Relaxed structures: amorphous La90Nb10 oxide

A learned potential made each cell by melting and quenching, and DFT then relaxed it at 0 K.

A cell of the glass, with its volume free (La34Nb4O61), relaxed in r2SCAN+rVV10:
99
Lattice="11.76 0 0 0 11.76 0 0 0 11.76" pbc="T T T"
O 0.128 1.424 0.167
La 7.863 4.949 0.162
La 4.471 4.952 0.165
La 7.23 10.433 0.256
La 11.343 10.686 0.433
O 3.298 2.713 0.495
La 11.686 3.964 0.47
O 7.51 0.924 0.826
Nb 2.013 1.196 1.081
La 1.832 7.331 1.279
Nb 8.955 2.034 1.561
O 9.343 6.41 1.615
La 5.436 1.825 1.653
O 6.271 5.718 1.653
O 3.557 0.298 1.846
O 11.371 8.784 1.785
La 5.358 7.78 2.136
O 3.468 9.124 2.059
O 1 11.542 2.11
O 9.714 0.421 2.227
O 1.371 2.556 2.219
O 3.507 6.019 2.172
O 0.7 5.371 2.279
O 7.639 3.126 2.404
O 10.332 3.165 2.362
O 7.226 9.521 2.561
La 9.28 8.287 3.025
O 4.89 3.424 3.517
La 2.544 4.225 3.462
La 11.552 1.381 3.615
O 5.834 0.584 3.717
La 10.632 5.202 3.757
La 6.637 5 3.899
La 4.307 10.498 3.99
La 0.677 9.38 4.178
La 7.932 11.369 4.399
O 5.554 7.041 4.466
O 11.461 7.289 4.459
O 10.107 10.003 4.488
O 0.318 3.535 4.578
O 8.567 6.816 4.746
O 2.865 9.067 4.996
O 9.748 1.061 5.135
O 2.663 2.175 5.349
O 0.974 11.754 5.262
La 5.222 2.061 5.481
O 6.134 9.933 5.614
O 2.596 5.134 5.654
O 6.656 3.832 5.974
La 3.617 7.102 6.007
La 7.094 7.959 6.217
O 7.178 0.808 6.277
O 10.149 4.736 6.294
O 3.962 11.723 6.335
Nb 2.271 0.729 6.514
La 8.776 2.67 6.478
La 0.938 3.895 6.653
La 10.615 7.343 6.661
O 0.28 9.112 6.683
La 10.753 11.155 6.705
O 9.08 9.521 7.14
O 5.609 6.63 7.421
O 2.187 2.066 7.949
O 10.694 2.138 7.852
O 0.284 5.938 7.935
La 5.907 11.079 7.866
O 1.209 11.503 7.874
O 2.972 7.471 8.247
La 5.989 4.498 8.391
O 5.627 1.799 8.472
O 7.032 8.964 8.632
O 8.107 3.557 8.742
La 1.702 9.369 8.69
La 10.282 4.495 8.85
O 9.757 7.805 9.129
Nb 8.953 9.578 9.097
O 10.487 10.787 9.135
O 4 10.02 9.182
La 0.3 1.315 9.513
La 2.011 5.709 9.526
O 3.898 4.288 9.557
La 5.127 7.792 9.58
O 7.791 11.21 9.592
O 0.513 3.636 9.867
La 3.885 1.936 9.961
La 7.428 1.703 10.172
O 6.313 5.852 10.376
O 9.9 5.274 10.907
O 2.273 0.463 11
O 1.168 9.366 11.047
O 5.292 0.262 11.216
O 3.446 6.913 11.182
O 9.216 9.456 11.245
O 6.075 3.174 11.364
O 0.717 6.153 11.367
La 10.491 7.402 11.426
O 9.272 2.708 11.585
La 3.639 10.316 11.644
O 5.593 8.923 11.748

A cell of the glass, with its volume free (La34Nb4O61), relaxed in r2SCAN+rVV10:
99
Lattice="11.8584 0 0 0 11.8584 0 0 0 11.8584" pbc="T T T"
La 10.144 1.806 0.067
La 4.897 10.615 0.077
O 2.566 11.713 0.252
La 9.893 5.406 0.371
O 5.528 3.357 0.551
La 8.098 8.81 0.608
O 4.304 6.779 0.711
O 8.23 3.321 0.796
O 11.801 0.149 0.894
O 2.635 2.727 1.188
O 11.151 3.399 1.307
O 8.087 6.532 1.368
O 6.959 10.931 1.513
O 4.695 1.025 1.737
La 1.344 4.613 1.707
La 6.068 5.514 1.778
O 3.466 9.585 1.777
La 7.119 1.352 2.114
O 5.911 8.218 2.117
O 9.917 9.143 2.155
O 2.169 6.984 2.322
Nb 3.936 7.908 2.29
Nb 4.202 2.819 2.459
La 2.211 0.253 2.564
O 3.81 4.713 2.668
O 10.632 5.938 2.65
O 9.329 1.251 2.904
La 0.062 7.96 3.017
La 10.717 11.22 3.245
O 5.904 3.019 3.399
O 0.979 10.201 3.481
La 10.679 3.167 3.557
La 8.61 7.182 3.641
La 5.867 10.207 3.553
O 0.307 1.361 3.84
O 3.166 2.141 3.835
O 6.519 5.933 4.007
O 4.114 8.066 4.194
O 6.744 0.374 4.264
O 0.782 4.345 4.277
O 3.814 11.194 4.26
La 2.753 5.608 4.758
O 10.43 8.12 4.832
O 7.4 8.983 4.815
O 1.344 7.483 5.239
La 2.28 9.87 5.368
La 4.784 1.239 5.547
O 9.285 3.148 5.513
La 8.566 0.946 5.582
La 7.188 4.316 5.6
O 10.324 11.177 5.571
O 8.698 6.14 5.819
La 1.451 2.495 5.899
La 5.815 7.502 6.037
La 11.11 6.129 6.137
O 3.643 3.208 6.313
La 9.106 9.29 6.408
O 2.043 0.259 6.547
O 4.008 6.13 6.498
O 6.806 2.186 6.781
O 1.307 5.155 7.121
O 5.154 11.71 7.298
O 4.183 8.843 7.372
O 6.499 5.461 7.545
O 11.654 2.167 7.596
La 2.251 7.413 7.65
O 1.213 9.678 7.743
O 8.982 0.441 7.845
O 10.268 7.865 7.751
O 7.278 8.312 7.763
La 11.752 11.713 7.805
O 10.268 4.998 8.091
La 4.323 4.428 8.181
La 9.597 2.802 8.303
La 3.34 10.895 8.492
La 8.462 6.411 8.556
La 6.661 0.754 8.726
La 0.598 4.576 9.355
O 3.692 6.448 9.429
O 0.866 7.025 9.446
La 5.444 8.043 9.382
O 2.609 3.478 9.598
O 1.606 0.28 9.745
O 5.645 2.867 9.723
La 11.13 8.604 9.772
O 4.813 0.171 10.137
O 11.104 11.048 10.136
O 10.654 3.276 10.349
O 3.707 9.246 10.301
O 8.081 1.926 10.415
O 7.55 5.009 10.498
O 9.45 7.426 10.792
O 6.569 9.334 10.865
La 3.497 1.964 10.97
Nb 6.964 3.366 11.059
La 2.388 7.352 11.232
Nb 0.867 11.196 11.287
O 0.928 9.327 11.481
O 0.563 5.666 11.763

A cell of the glass, with its volume free (La34Nb4O61), relaxed in r2SCAN+rVV10:
99
Lattice="11.7939 0 0 0 11.7939 0 0 0 11.7939" pbc="T T T"
O 3.661 7.31 0.012
O 11.232 1.472 0.083
O 11.61 10.66 0.393
O 8.869 10.951 0.378
O 4.978 4.643 0.498
O 11.002 7.785 0.606
La 4.736 9.234 0.722
O 1.511 5.468 0.802
La 1.809 0.065 0.873
O 8.235 6.764 1.015
O 10.541 4.229 1.067
O 2.809 2.181 1.207
Nb 10.342 11.747 1.421
La 6.925 0.141 1.628
La 7.066 4.933 1.614
La 9.016 8.779 1.733
O 9.074 1.454 1.831
La 11.454 6.116 2.141
La 3.411 6.077 2.152
O 6.719 9.397 2.154
O 3.814 11.168 2.252
O 5.761 2.223 2.406
O 0.049 0.734 2.527
O 3.87 8.5 2.814
O 9.893 10.72 2.982
La 10.57 2.913 3.062
O 5.769 6.086 3.271
La 3.577 2.069 3.442
O 8.408 4.08 3.435
O 1.464 6.635 3.515
O 9.77 7.538 3.638
O 1.307 9.96 3.732
Nb 3.15 10.131 3.718
O 3.561 4.318 3.926
O 6.965 0.039 4.107
La 6.031 8.281 4.112
O 11.097 4.867 4.246
O 1.192 2.543 4.259
La 7.285 2.254 4.398
O 2.914 0.053 4.71
La 0.374 0.443 4.764
La 11.726 8.208 4.79
La 1.547 4.738 5.043
O 9.838 1.467 5.092
La 9.06 5.699 5.205
O 4.175 9.548 5.219
La 5.276 5.043 5.516
La 8.744 10.99 5.527
O 6.938 9.615 5.791
O 5.097 2.239 5.882
O 11.093 10.167 6.01
O 3.497 6.329 6.136
O 6.93 6.716 6.071
O 7.302 3.785 6.237
La 5.199 11.476 6.218
O 10.566 7.072 6.507
O 1.444 8.013 6.72
O 7.369 0.963 6.881
O 1.455 4.002 7.236
La 1.546 10.408 7.166
La 9.725 2.258 7.392
O 9.681 4.547 7.372
O 3.227 0.14 7.532
O 0.335 0.942 7.632
Nb 6.153 2.518 7.618
Nb 3.084 7.414 7.654
La 6.771 8.525 7.819
O 5.345 4.205 8.044
La 10.343 8.714 8.148
O 8.622 10.213 8.084
La 11.742 5.449 8.186
O 3.268 9.216 8.234
La 2.481 2.247 8.257
La 7.608 5.179 8.448
O 5.787 10.559 8.366
O 4.897 7.067 8.476
O 7.686 2.822 8.736
O 5.191 1.511 8.924
O 2.232 6.527 9.063
O 8.474 7.291 9.084
O 0.472 9.85 9.162
O 9.537 1.111 9.451
La 7.398 0.032 9.578
O 11.348 7.213 9.665
La 3.879 11.059 9.657
La 11.56 0.159 9.884
O 11.112 4.097 9.991
O 3.037 3.596 10.232
O 2.046 0.901 10.32
La 4.142 5.644 10.271
O 7.923 4.726 10.822
La 9.661 6.26 11.004
La 1.128 8.29 11.012
La 9.147 2.71 11.231
O 5.581 11.135 11.346
O 7.045 1.688 11.5
O 2.717 10.018 11.513
La 4.78 2.439 11.647
La 1.001 3.478 11.587

A cell of the glass, with its volume free (La35Nb3O60), relaxed in r2SCAN+rVV10:
98
Lattice="11.7529 0 0 0 11.7529 0 0 0 11.7529" pbc="T T T"
O 11.726 5.121 0.183
O 3.938 3.162 0.263
La 7.315 10.713 0.438
O 3.299 11.537 0.535
La 1.654 3.687 0.693
O 5.679 7.249 0.839
O 8.308 5.508 0.862
O 11.141 7.598 1.093
O 3.243 8.931 1.134
O 1.145 1.437 1.446
Nb 7.552 7.104 1.369
O 9.23 2.656 1.628
O 2.63 5.838 1.648
O 11.732 10.267 1.62
La 4.691 1.449 1.689
O 6.352 3.178 1.926
La 4.831 4.972 1.854
La 10.616 0.646 2.044
O 9.029 10.598 2.012
La 10.389 5.186 2.122
O 6.059 10.427 2.516
La 2.044 10.674 2.528
O 8.576 7.873 2.785
O 0.457 3.939 2.93
O 6.457 6.372 3.007
La 4.853 8.39 3.061
La 10.909 8.64 3.167
O 3.41 0.633 3.431
O 3.697 3.687 3.382
La 7.874 2.71 3.585
O 1.436 8.403 3.66
O 0.323 0.062 3.884
La 1.718 5.785 3.915
O 8.966 4.605 4.034
La 7.9 10.304 4.035
La 1.645 2.167 4.068
O 11.008 6.426 4.102
O 8.901 0.687 4.45
O 3.453 9.814 4.535
La 8.038 6.6 4.826
O 3.643 7.115 4.862
O 6.434 8.59 4.918
O 5.928 1.859 4.98
La 4.482 11.729 5.415
O 1.996 4.171 5.522
Nb 2.205 8.589 5.468
O 9.552 9.24 5.538
La 4.347 3.697 5.735
La 10.719 4.29 5.802
O 11.696 2.113 5.913
La 10.989 11.615 5.913
O 3.08 1.527 6.121
O 6.322 5.414 6.133
O 1.196 7.031 6.128
O 0.802 9.693 6.23
La 7.512 1.518 6.733
O 8.756 3.381 6.722
La 5.249 7.559 6.693
O 9.355 6.097 6.983
La 10.897 7.784 7.117
O 3.174 8.699 7.175
O 6.21 11.267 7.29
O 9.241 0.17 7.422
La 1.464 2.389 7.694
O 0.272 4.478 7.795
O 3.326 3.749 7.913
La 7.586 4.885 8.085
La 2.254 6.011 8.117
La 8.219 9.844 8.059
O 7.008 7.818 8.304
O 0.426 0.232 8.477
O 6.178 2.498 8.546
O 4.657 6.135 8.521
La 1.488 9.793 8.623
O 10.409 9.399 8.827
O 0.518 7.219 9.181
La 10.016 1.051 9.423
La 5.593 0.329 9.456
O 3.254 11.191 9.643
O 9.181 3.337 9.813
La 4.479 4.009 9.826
La 11.099 4.717 9.83
O 7.908 11.274 9.863
O 0.562 2.647 10.189
La 5.726 7.416 10.197
O 3.335 8.251 10.18
O 6.485 5.052 10.44
O 2.423 5.229 10.413
O 5.408 9.907 10.882
La 1.299 0.541 11.042
O 1.296 9.8 10.961
Nb 3.54 9.86 11.228
O 10.668 0.081 11.361
La 10.641 9.399 11.429
O 6.327 1.085 11.653
La 7.675 3.219 11.653
La 1.625 7.11 11.68
O 8.008 8.361 11.738

A cell of the glass, with its volume free (La34Nb4O61), relaxed in r2SCAN+rVV10:
99
Lattice="11.986 0 0 0 11.986 0 0 0 11.986" pbc="T T T"
La 6.288 4.923 0.449
O 9.843 11.192 0.548
La 2.773 5.374 0.561
O 7.368 2.84 0.719
La 2.845 10.644 0.728
O 0.785 0.307 0.826
La 5.353 1.447 0.889
La 8.672 7.418 1.103
La 9.099 1.347 1.208
O 1.328 3.429 1.335
O 7.183 11.804 1.282
O 0.702 6.231 1.381
O 4.792 6.124 1.619
O 1.211 9.191 1.91
O 8.662 5.228 2.201
O 4.687 10.083 2.16
La 11.279 4.58 2.275
O 10.417 8.014 2.397
La 11.182 10.379 2.395
O 3.622 0.903 2.673
O 10.779 2.321 2.711
La 1.216 1.528 2.772
O 5.217 3.009 2.752
La 5.012 8.046 2.892
O 7.365 8.599 3.005
La 6.944 11.066 3.333
O 7.905 1.471 3.388
La 7.435 3.74 3.526
La 0.791 7.492 3.539
O 9.238 10.927 3.815
O 0.038 11.881 3.95
Nb 4.421 1.928 4.13
O 0.473 5.106 4.111
O 2.968 6.987 4.294
La 9.134 8.518 4.625
La 9.97 1.147 4.658
O 11.474 9.004 4.652
O 2.676 2.309 4.822
O 5.358 0.455 4.932
O 5.352 3.199 5.322
La 2.611 4.742 5.264
O 4.801 8.527 5.264
O 8.674 3.2 5.369
O 8.243 6.57 5.625
O 7.115 9.642 6.108
La 0.081 10.602 6.127
Nb 3.159 7.684 6.209
O 2.232 9.398 6.164
La 4.605 10.599 6.333
O 11.689 0.971 6.525
O 4.291 6.07 6.582
O 1.596 6.668 6.618
O 8.754 0.394 6.682
La 6.837 2.002 6.72
La 6.339 7.276 6.709
O 9.677 9.674 6.797
La 9.318 4.823 6.894
Nb 8.116 10.758 7.346
O 2.376 4.019 7.395
La 1.808 1.715 7.47
O 6.33 11.621 7.714
O 3.056 11.662 7.696
O 11.286 3.844 7.826
O 4.056 8.416 7.89
O 7.147 5.28 8.034
O 8.54 2.9 8.162
La 10.469 1.718 8.383
La 0.78 5.435 8.575
O 11.912 10.451 8.553
O 5.79 2.503 8.678
O 9.511 6.371 8.775
La 4.251 4.214 9.027
O 7.174 8.004 8.983
La 10.312 8.633 8.961
La 2.068 9.548 9.009
O 8.722 10.629 9.14
O 3.172 2.16 9.251
O 0.456 7.657 9.422
La 4.643 0.364 9.52
Nb 7.709 6.276 9.518
O 0.498 1.387 9.614
La 7.591 2.627 10.245
O 5.774 5.855 10.248
O 2.12 4.678 10.342
O 4.001 10.186 10.42
La 4.936 8.111 10.579
O 9.584 1.516 10.732
O 6.574 0.611 10.798
La 11.478 11.599 10.852
O 1.163 10.05 11.102
La 1.94 2.291 11.224
O 8.272 5.551 11.182
O 10.039 8.568 11.264
La 7.798 10.556 11.389
O 4.58 3.564 11.644
O 2.881 7.535 11.551
O 3.55 0.682 11.667
La 0.419 7.97 11.861
O 6.816 8.466 11.923

A cell of the glass, with its volume free (La34Nb4O61), relaxed in r2SCAN+rVV10:
99
Lattice="11.7349 0 0 0 11.7349 0 0 0 11.7349" pbc="T T T"
O 2.392 2.977 0.018
O 7.672 2.319 0.062
O 1.102 5.86 0.357
O 5.279 0.511 0.456
La 2.348 9.705 0.533
O 5.76 8.857 0.625
La 0.324 3.565 0.851
O 9.934 7.959 0.943
La 5.96 3.632 1.13
O 9.749 4.323 1.13
La 6.998 10.71 1.223
O 2.425 0.139 1.356
O 7.013 5.887 1.392
La 9.168 1.758 1.79
O 4.151 5.202 1.781
O 9.658 10.93 1.782
O 0.134 9.479 2.044
La 5.254 7.249 2.248
O 2.991 8.201 2.291
La 0.943 7.003 2.452
O 8.02 8.782 2.585
O 11.308 2.174 2.659
Nb 9.924 9.123 2.735
La 0.529 0.017 2.837
La 4.336 0.357 2.821
La 8.837 5.565 2.889
O 6.966 0.763 3.042
O 7.614 3.395 2.977
O 4.902 2.643 3.053
O 1.147 4.651 3.069
O 10.489 7.405 3.536
La 3.324 4.299 3.735
O 5.345 9.869 3.74
O 2.473 11.263 4.105
Nb 6.708 2.233 4.277
O 7.046 6.62 4.374
O 9.784 9.951 4.435
La 11.701 3.345 4.725
O 4.284 6.245 4.652
La 3.236 9.089 4.651
O 1.459 7.653 4.848
O 11.665 0.8 4.944
O 9.908 4.842 4.934
La 7.412 9.079 4.913
O 8.271 1.916 5.307
O 5.319 1.245 5.362
O 6.202 3.91 5.407
O 2.438 2.777 5.594
Nb 5.864 6.191 5.806
La 11.144 6.98 5.91
La 9.819 0.224 6.22
La 1.735 0.526 6.346
O 0.887 5.165 6.262
O 5.579 7.986 6.252
O 7.603 10.738 6.48
La 8.664 3.834 6.73
O 3.056 10.367 6.747
La 4.443 2.912 6.856
O 9.024 8.131 6.906
O 10.695 2.547 7.042
La 5.3 11.131 6.981
O 4.686 5.276 7.243
O 7.358 5.877 7.208
La 2.654 6.683 7.151
O 11.633 11.247 7.592
O 0.615 7.718 7.894
O 10.066 5.636 7.983
La 0.81 3.757 8.084
O 4.857 1.277 8.31
Nb 8.721 6.951 8.351
O 1.851 1.684 8.575
O 3.376 8.176 8.649
La 8.366 10.053 8.689
O 7.482 3.26 8.76
La 1.583 9.732 8.77
O 9.021 0.527 8.91
O 6.233 10.738 9.041
O 2.093 5.427 9.094
O 7.119 7.895 9.105
La 6.036 5.173 9.269
La 11.268 1.112 9.489
O 9.763 8.044 9.632
La 6.693 1.322 9.855
La 0.061 6.589 9.995
La 5.046 8.815 9.984
O 11.423 3.98 10.109
O 8.232 5.764 10.069
O 3.332 10.458 10.368
O 5.065 3.414 10.588
La 9.194 3.72 10.603
O 0.608 11.237 10.619
La 3.268 1.147 10.753
O 0.867 8.557 10.849
O 5.07 6.519 10.855
O 8.234 10.001 11.136
La 3.183 5.131 11.223
La 10.623 9.878 11.46
O 10.492 1.776 11.622
La 7.896 7.534 11.592
